Relaxed structures from a DFT study of cyclo[CH2CH2CH2CH2CH2CH2] adsorbed on Mo(110)

They can include metastable forms and reference structures, such as a clean host or a free molecule. Learned potentials proposed many of the starting structures, and made any amorphous part.

A slab (C6H12Mo64), relaxed in rev-vdW-DF2 with the first 32 atoms held:
82
Lattice="10.9074 0 0 -3.6358 10.2836 0 0 0 25" pbc="T T F"
Mo 0 0 6
Mo 2.727 0 6
Mo 5.454 0 6
Mo 8.181 0 6
Mo -0.909 2.571 6
Mo 1.818 2.571 6
Mo 4.545 2.571 6
Mo 7.272 2.571 6
Mo -1.818 5.142 6
Mo 0.909 5.142 6
Mo 3.636 5.142 6
Mo 6.363 5.142 6
Mo -2.727 7.713 6
Mo 0 7.713 6
Mo 2.727 7.713 6
Mo 5.454 7.713 6
Mo 0.909 1.285 8.226
Mo 3.636 1.285 8.226
Mo 6.363 1.285 8.226
Mo 9.089 1.285 8.226
Mo 0 3.856 8.226
Mo 2.727 3.856 8.226
Mo 5.454 3.856 8.226
Mo 8.181 3.856 8.226
Mo -0.909 6.427 8.226
Mo 1.818 6.427 8.226
Mo 4.545 6.427 8.226
Mo 7.272 6.427 8.226
Mo -1.818 8.998 8.226
Mo 0.909 8.998 8.226
Mo 3.636 8.998 8.226
Mo 6.363 8.998 8.226
Mo 0.001 0.001 10.461
Mo 2.726 0.001 10.46
Mo 5.453 0 10.464
Mo 8.18 0.001 10.467
Mo 1.819 2.571 10.462
Mo 4.546 2.57 10.46
Mo 7.271 2.571 10.464
Mo 9.998 2.568 10.468
Mo 0.909 5.142 10.469
Mo 3.636 5.141 10.462
Mo 6.362 5.143 10.46
Mo 9.088 5.141 10.466
Mo -2.727 7.713 10.461
Mo 0.001 7.715 10.466
Mo 2.729 7.715 10.468
Mo 5.454 7.712 10.46
Mo 0.92 1.286 12.596
Mo 3.625 1.285 12.597
Mo 6.345 1.296 12.603
Mo 9.1 1.283 12.609
Mo 0.004 3.86 12.603
Mo 2.728 3.856 12.6
Mo 5.452 3.866 12.597
Mo 8.18 3.871 12.591
Mo -0.91 6.428 12.603
Mo 1.816 6.423 12.604
Mo 4.548 6.417 12.596
Mo 7.272 6.428 12.605
Mo -1.818 8.998 12.605
Mo 0.896 8.993 12.592
Mo 3.643 8.99 12.609
Mo 6.378 8.989 12.586
H 8.851 1.149 14.872
H 3.776 9.252 14.88
H 6.253 1.305 14.965
H 5.992 9.354 15.944
C 8.856 1.099 15.997
C 3.822 9.276 16.005
C 6.34 1.252 16.084
H 7.708 2.938 16.113
H 1.683 9.62 16.124
H 9.808 1.559 16.303
H 3.771 8.222 16.317
C 5.154 9.911 16.398
H 5.476 1.826 16.455
C 7.658 1.904 16.495
C 2.617 10.07 16.502
H 5.28 9.832 17.495
H 7.701 1.97 17.598
H 2.575 10.01 17.605

A slab (C6H12Mo64), relaxed in rev-vdW-DF2 with the first 32 atoms held:
82
Lattice="10.9074 0 0 -3.6358 10.2836 0 0 0 25" pbc="T T F"
Mo 0 0 6
Mo 2.727 0 6
Mo 5.454 0 6
Mo 8.181 0 6
Mo -0.909 2.571 6
Mo 1.818 2.571 6
Mo 4.545 2.571 6
Mo 7.272 2.571 6
Mo -1.818 5.142 6
Mo 0.909 5.142 6
Mo 3.636 5.142 6
Mo 6.363 5.142 6
Mo -2.727 7.713 6
Mo 0 7.713 6
Mo 2.727 7.713 6
Mo 5.454 7.713 6
Mo 0.909 1.285 8.226
Mo 3.636 1.285 8.226
Mo 6.363 1.285 8.226
Mo 9.089 1.285 8.226
Mo 0 3.856 8.226
Mo 2.727 3.856 8.226
Mo 5.454 3.856 8.226
Mo 8.181 3.856 8.226
Mo -0.909 6.427 8.226
Mo 1.818 6.427 8.226
Mo 4.545 6.427 8.226
Mo 7.272 6.427 8.226
Mo -1.818 8.998 8.226
Mo 0.909 8.998 8.226
Mo 3.636 8.998 8.226
Mo 6.363 8.998 8.226
Mo 0.001 0 10.46
Mo 2.726 0.001 10.46
Mo 5.453 0 10.464
Mo 8.18 0.001 10.467
Mo 1.819 2.571 10.462
Mo 4.546 2.57 10.46
Mo 7.271 2.571 10.464
Mo 9.998 2.568 10.468
Mo 0.909 5.142 10.469
Mo 3.636 5.141 10.462
Mo 6.362 5.143 10.46
Mo 9.088 5.141 10.466
Mo -2.727 7.713 10.46
Mo 0 7.715 10.466
Mo 2.729 7.714 10.468
Mo 5.454 7.712 10.461
Mo 0.92 1.286 12.596
Mo 3.626 1.284 12.597
Mo 6.346 1.298 12.602
Mo 9.1 1.282 12.609
Mo 0.003 3.86 12.603
Mo 2.728 3.855 12.6
Mo 5.451 3.867 12.597
Mo 8.181 3.871 12.591
Mo -0.91 6.428 12.603
Mo 1.816 6.423 12.603
Mo 4.548 6.417 12.596
Mo 7.272 6.428 12.605
Mo -1.818 8.998 12.605
Mo 0.895 8.994 12.591
Mo 3.642 8.989 12.609
Mo 6.377 8.988 12.586
H 8.882 1.093 14.878
H 3.705 9.267 14.873
H 6.289 1.366 14.962
H 5.923 9.264 15.946
C 8.877 1.042 16.003
C 3.752 9.283 15.998
C 6.37 1.304 16.081
H 7.811 2.928 16.119
H 1.629 9.719 16.112
H 9.847 1.457 16.314
H 3.653 8.23 16.305
C 5.109 9.857 16.399
H 5.531 1.915 16.451
C 7.714 1.897 16.498
C 2.581 10.126 16.494
H 5.226 9.768 17.495
H 7.755 1.958 17.602
H 2.533 10.064 17.597

A slab (C6H12Mo64), relaxed in rev-vdW-DF2 with the first 32 atoms held:
82
Lattice="10.9074 0 0 -3.6358 10.2836 0 0 0 25" pbc="T T F"
Mo 0 0 6
Mo 2.727 0 6
Mo 5.454 0 6
Mo 8.181 0 6
Mo -0.909 2.571 6
Mo 1.818 2.571 6
Mo 4.545 2.571 6
Mo 7.272 2.571 6
Mo -1.818 5.142 6
Mo 0.909 5.142 6
Mo 3.636 5.142 6
Mo 6.363 5.142 6
Mo -2.727 7.713 6
Mo 0 7.713 6
Mo 2.727 7.713 6
Mo 5.454 7.713 6
Mo 0.909 1.285 8.226
Mo 3.636 1.285 8.226
Mo 6.363 1.285 8.226
Mo 9.089 1.285 8.226
Mo 0 3.856 8.226
Mo 2.727 3.856 8.226
Mo 5.454 3.856 8.226
Mo 8.181 3.856 8.226
Mo -0.909 6.427 8.226
Mo 1.818 6.427 8.226
Mo 4.545 6.427 8.226
Mo 7.272 6.427 8.226
Mo -1.818 8.998 8.226
Mo 0.909 8.998 8.226
Mo 3.636 8.998 8.226
Mo 6.363 8.998 8.226
Mo -0.001 0 10.461
Mo 2.728 0 10.468
Mo 5.454 0 10.464
Mo 8.182 0 10.46
Mo -0.909 2.571 10.461
Mo 1.818 2.572 10.461
Mo 4.543 2.569 10.467
Mo 7.271 2.569 10.466
Mo -1.816 5.143 10.466
Mo 0.91 5.141 10.46
Mo 3.635 5.143 10.462
Mo 6.363 5.142 10.469
Mo -2.726 7.716 10.468
Mo 0 7.713 10.464
Mo 2.726 7.714 10.46
Mo 5.453 7.713 10.462
Mo 0.895 1.296 12.587
Mo 3.63 1.295 12.609
Mo 6.377 1.29 12.591
Mo 9.09 1.286 12.605
Mo 0 3.856 12.605
Mo 2.724 3.867 12.596
Mo 5.456 3.861 12.603
Mo 8.182 3.856 12.603
Mo -0.909 6.414 12.592
Mo 1.821 6.417 12.597
Mo 4.544 6.429 12.6
Mo 7.269 6.424 12.604
Mo -1.828 9.002 12.61
Mo 0.926 8.986 12.602
Mo 3.647 8.999 12.597
Mo 6.352 8.998 12.596
H 3.573 1.024 14.87
H -1.594 9.191 14.894
H 1.001 8.929 14.959
H 1.365 1.022 15.962
C 3.536 1.012 15.996
C -1.58 9.247 16.018
H 5.662 0.585 16.092
H -0.504 7.365 16.135
C 0.929 8.995 16.079
H 3.634 2.066 16.298
H -2.546 8.828 16.34
C 2.185 0.433 16.41
H 1.773 8.389 16.445
C 4.716 0.175 16.484
C -0.409 8.399 16.509
H 2.077 0.524 17.507
H 4.773 0.242 17.587
H -0.442 8.342 17.613

A slab (C6H12Mo64), relaxed in rev-vdW-DF2 with the first 32 atoms held:
82
Lattice="10.9074 0 0 -3.6358 10.2836 0 0 0 25" pbc="T T F"
Mo 0 0 6
Mo 2.727 0 6
Mo 5.454 0 6
Mo 8.181 0 6
Mo -0.909 2.571 6
Mo 1.818 2.571 6
Mo 4.545 2.571 6
Mo 7.272 2.571 6
Mo -1.818 5.142 6
Mo 0.909 5.142 6
Mo 3.636 5.142 6
Mo 6.363 5.142 6
Mo -2.727 7.713 6
Mo 0 7.713 6
Mo 2.727 7.713 6
Mo 5.454 7.713 6
Mo 0.909 1.285 8.226
Mo 3.636 1.285 8.226
Mo 6.363 1.285 8.226
Mo 9.089 1.285 8.226
Mo 0 3.856 8.226
Mo 2.727 3.856 8.226
Mo 5.454 3.856 8.226
Mo 8.181 3.856 8.226
Mo -0.909 6.427 8.226
Mo 1.818 6.427 8.226
Mo 4.545 6.427 8.226
Mo 7.272 6.427 8.226
Mo -1.818 8.998 8.226
Mo 0.909 8.998 8.226
Mo 3.636 8.998 8.226
Mo 6.363 8.998 8.226
Mo 0.001 -0.001 10.46
Mo 2.727 0.001 10.462
Mo 5.454 0 10.469
Mo 8.182 0.001 10.466
Mo -0.909 2.571 10.464
Mo 1.817 2.572 10.46
Mo 4.544 2.571 10.462
Mo 7.273 2.574 10.468
Mo -1.817 5.141 10.468
Mo 0.909 5.142 10.464
Mo 3.637 5.141 10.46
Mo 6.362 5.142 10.46
Mo -2.727 7.714 10.461
Mo -0.002 7.711 10.468
Mo 2.726 7.71 10.466
Mo 5.454 7.713 10.461
Mo 0.912 1.275 12.597
Mo 3.635 1.287 12.6
Mo 6.359 1.282 12.604
Mo 9.089 1.271 12.592
Mo 0.016 3.844 12.603
Mo 2.737 3.857 12.597
Mo 5.443 3.856 12.596
Mo 8.171 3.86 12.609
Mo -0.915 6.436 12.609
Mo 1.832 6.432 12.591
Mo 4.545 6.428 12.605
Mo 7.258 6.438 12.587
Mo -1.821 9.009 12.596
Mo 0.911 9.003 12.603
Mo 3.637 8.998 12.603
Mo 6.362 8.998 12.605
H 8.377 4.066 14.885
H -0.954 6.151 14.875
H 0.06 3.753 14.963
C 8.388 4.117 16.009
C -0.999 6.137 16
H 7.738 6.189 15.954
H 9.426 2.215 16.125
C -0.016 3.817 16.083
H 1.117 5.669 16.11
H 7.412 3.717 16.325
H -0.883 7.189 16.306
C 8.544 5.584 16.405
H 0.814 3.194 16.451
C 9.54 3.245 16.503
C 0.16 5.276 16.494
H 8.431 5.675 17.501
H 9.5 3.185 17.607
H 0.211 5.338 17.597
